Relaxed structures: P-6m2 TaN(11-20) on P-3m1 PtSe2(0001)

6 cells of TaN(11-20) on 7 of PtSe2(0001), with [1-10-3] along [5-4-10]; the film is strained by −1.1% and −2.8% in the plane and +1.1% along its normal. The learned potential PET-MAD placed the film on the substrate, for up to three pairs of terminations. DFT then relaxed up to 6 Å on each side of the interface, with the rest of the substrate held and the rest of the film rigid, and the same atoms of each slab alone.

The interface (48 N, 21 Pt, 42 Se and 48 Ta atoms), relaxed in r2SCAN+rVV10:
159
Lattice="-1.8651 9.6915 0 -7.4606 -6.461 0 0 0 40.32" pbc="T T F"
Se -7.455 -2.155 7.351
Se -3.725 -2.155 7.351
Se -5.59 1.076 7.351
Se -1.86 1.076 7.351
Se -7.455 4.306 7.351
Se -3.725 4.306 7.351
Se -1.86 7.537 7.351
Pt -5.59 -3.232 8.656
Pt -7.455 -0.001 8.656
Pt -3.725 -0.001 8.656
Pt -9.32 3.23 8.656
Pt -5.59 3.23 8.656
Pt -1.86 3.229 8.656
Pt -3.725 6.46 8.656
Se -7.458 -4.309 9.942
Se -5.593 -1.078 9.942
Se -1.863 -1.078 9.942
Se -7.458 2.153 9.942
Se -3.728 2.153 9.942
Se -5.593 5.383 9.942
Se -1.863 5.383 9.942
Se -7.461 -2.154 12.642
Se -3.73 -2.154 12.642
Se -5.595 1.077 12.642
Se -1.865 1.077 12.642
Se -7.461 4.307 12.642
Se -3.73 4.307 12.642
Se -1.865 7.538 12.642
Pt -5.595 -3.231 13.945
Pt -7.461 0 13.945
Pt -3.73 0 13.945
Pt 0 0 13.945
Pt -5.595 3.231 13.945
Pt -1.865 3.231 13.945
Pt -3.73 6.461 13.945
Se -7.461 -4.307 15.247
Se -5.595 -1.077 15.247
Se -1.865 -1.077 15.247
Se -7.461 2.154 15.247
Se -3.73 2.154 15.247
Se -5.595 5.384 15.247
Se -1.865 5.384 15.247
Se -3.897 -2.015 17.588
Se -5.654 1.225 17.677
Se -1.926 1.208 17.666
Se -3.78 4.442 17.762
Se -1.851 7.612 17.759
Se -7.557 4.5 17.876
Se -7.61 -2.059 18.012
Pt -3.793 0.099 18.901
Pt -3.775 6.645 18.862
Pt -0.104 0.101 19.024
Pt -7.551 0.149 19.126
Pt -2.065 3.269 19.135
Pt -5.669 3.389 19.064
Pt -5.69 -3.098 19.215
Se -1.998 -0.992 20.223
Se -3.897 2.144 20.278
Se -5.528 -0.918 20.44
Se -7.544 2.281 20.433
Se -5.481 5.7 20.362
Se -7.719 -4.333 20.628
Se -2.255 4.9 21.123
Ta -4.605 -2.501 22.72
Ta -2.741 2.87 22.726
Ta -4.556 5.053 22.73
Ta -6.449 -0.291 22.801
Ta -0.854 0.733 22.754
Ta -8.287 1.853 22.828
N -6.643 -2.371 22.93
N -2.905 0.805 22.914
N -4.8 3.034 22.928
N -6.67 5.166 22.949
N -2.868 8.383 22.945
N -8.471 -0.154 22.985
Ta -6.385 -4.027 24.212
Ta -8.25 -1.878 24.206
N -4.839 -0.823 24.195
Ta -2.655 -0.813 24.207
Ta -4.515 1.347 24.211
N -6.689 1.357 24.247
N -1.114 2.422 24.181
N -8.567 3.514 24.228
Ta -6.372 3.526 24.222
N -2.97 4.564 24.207
N -4.849 6.724 24.176
Ta -2.659 6.732 24.217
N -6.72 -2.428 25.716
Ta -4.527 -2.421 25.704
N -8.578 -0.28 25.726
Ta -6.39 -0.267 25.723
N -2.986 0.793 25.715
Ta -0.8 0.809 25.711
Ta -8.258 1.89 25.734
N -4.844 2.954 25.724
Ta -2.663 2.961 25.703
N -6.717 5.113 25.726
Ta -4.526 5.117 25.712
N -2.988 8.336 25.726
Ta -6.4 -4.036 27.191
Ta -8.264 -1.885 27.19
N -4.845 -0.813 27.196
Ta -2.668 -0.81 27.19
N -6.709 1.344 27.204
Ta -4.529 1.346 27.192
N -1.119 2.419 27.193
N -8.577 3.501 27.203
Ta -6.394 3.503 27.196
N -2.983 4.571 27.194
N -4.849 6.726 27.193
Ta -2.668 6.729 27.193
N -6.71 -2.424 28.679
Ta -4.534 -2.425 28.685
N -8.575 -0.27 28.679
Ta -6.399 -0.271 28.685
N -2.98 0.807 28.679
Ta -0.804 0.806 28.685
Ta -8.265 1.883 28.685
N -4.845 2.96 28.679
Ta -2.669 2.959 28.685
N -6.71 5.114 28.679
Ta -4.534 5.113 28.685
N -2.98 8.345 28.679
N -4.852 -0.814 30.137
N -6.717 1.34 30.137
N -1.122 2.417 30.137
N -8.582 3.493 30.137
N -2.987 4.57 30.137
N -4.852 6.724 30.137
Ta -6.402 -4.043 30.152
Ta -8.267 -1.89 30.152
Ta -2.672 -0.813 30.152
Ta -4.537 1.341 30.152
Ta -6.402 3.494 30.152
Ta -2.672 6.725 30.152
N -6.72 -2.432 31.654
Ta -4.526 -2.418 31.671
N -8.585 -0.279 31.654
Ta -6.391 -0.264 31.671
N -2.99 0.798 31.654
Ta -0.796 0.812 31.671
Ta -8.257 1.889 31.671
N -4.855 2.952 31.654
Ta -2.661 2.966 31.671
N -6.72 5.105 31.654
Ta -4.526 5.12 31.671
N -2.99 8.336 31.654
Ta -6.483 -4.105 33.041
Ta -2.753 -0.875 33.041
N -4.798 -0.769 32.984
Ta -4.618 1.279 33.041
N -6.664 1.384 32.984
N -1.068 2.461 32.984
Ta -6.483 3.433 33.041
N -8.529 3.538 32.984
Ta -0.887 4.509 33.041
N -2.933 4.615 32.984
Ta -2.753 6.663 33.041
N -4.798 6.769 32.984

The strained slab of P-6m2 TaN(11-20) alone (48 N and 48 Ta atoms), relaxed in r2SCAN+rVV10:
96
Lattice="-1.8651 9.6915 0 -7.4606 -6.461 0 0 0 24" pbc="T T F"
Ta -4.639 -2.307 6.878
N -6.681 -2.187 6.944
Ta -6.505 -0.153 6.878
N -8.546 -0.033 6.944
Ta -0.909 0.924 6.878
N -2.951 1.044 6.944
Ta -8.37 2.001 6.878
Ta -2.774 3.077 6.878
N -4.816 3.197 6.944
Ta -4.639 5.231 6.878
N -6.681 5.351 6.944
N -2.95 8.581 6.944
Ta -6.431 -3.856 8.27
Ta -8.296 -1.702 8.27
N -4.877 -0.629 8.275
Ta -2.7 -0.625 8.27
N -6.742 1.525 8.275
Ta -4.565 1.529 8.27
N -1.147 2.602 8.275
N -8.607 3.679 8.275
Ta -6.43 3.682 8.27
N -3.012 4.756 8.275
N -4.877 6.909 8.275
Ta -2.7 6.913 8.27
N -6.761 -2.26 9.78
Ta -4.574 -2.249 9.773
N -8.626 -0.107 9.78
Ta -6.439 -0.095 9.773
N -3.03 0.97 9.78
Ta -0.844 0.981 9.773
Ta -8.305 2.058 9.773
N -4.896 3.124 9.78
Ta -2.709 3.135 9.773
N -6.761 5.278 9.78
Ta -4.574 5.289 9.773
N -3.03 8.508 9.78
Ta -6.442 -3.869 11.25
Ta -8.308 -1.715 11.25
Ta -2.712 -0.638 11.25
Ta -4.577 1.516 11.25
Ta -6.442 3.669 11.25
Ta -2.712 6.9 11.25
N -4.892 -0.641 11.258
N -6.758 1.512 11.258
N -1.162 2.589 11.258
N -8.623 3.666 11.258
N -3.027 4.743 11.258
N -4.892 6.896 11.258
N -6.754 -2.253 12.737
Ta -4.578 -2.254 12.743
N -8.62 -0.1 12.737
Ta -6.444 -0.101 12.743
N -3.024 0.977 12.737
Ta -0.848 0.976 12.743
Ta -8.309 2.053 12.743
N -4.889 3.131 12.737
Ta -2.713 3.13 12.743
N -6.754 5.285 12.737
Ta -4.578 5.284 12.743
N -3.024 8.515 12.737
Ta -6.446 -3.873 14.21
Ta -8.311 -1.719 14.21
N -4.896 -0.643 14.196
Ta -2.716 -0.642 14.21
N -6.761 1.51 14.196
Ta -4.581 1.512 14.21
N -1.166 2.587 14.196
N -8.626 3.664 14.196
Ta -6.446 3.665 14.21
N -3.031 4.741 14.196
N -4.896 6.894 14.196
Ta -2.716 6.896 14.21
N -6.764 -2.262 15.712
Ta -4.57 -2.248 15.729
N -8.63 -0.108 15.712
Ta -6.436 -0.094 15.729
N -3.034 0.969 15.712
Ta -0.84 0.983 15.729
Ta -8.301 2.06 15.729
N -4.899 3.122 15.712
Ta -2.705 3.137 15.729
N -6.764 5.276 15.712
Ta -4.57 5.29 15.729
N -3.034 8.507 15.712
N -4.843 -0.599 17.042
N -6.708 1.555 17.042
N -1.112 2.632 17.042
N -8.573 3.709 17.042
N -2.977 4.785 17.042
N -4.843 6.939 17.042
Ta -6.527 -3.935 17.099
Ta -2.797 -0.704 17.099
Ta -4.662 1.45 17.099
Ta -6.527 3.603 17.099
Ta -0.931 4.68 17.099
Ta -2.797 6.834 17.099
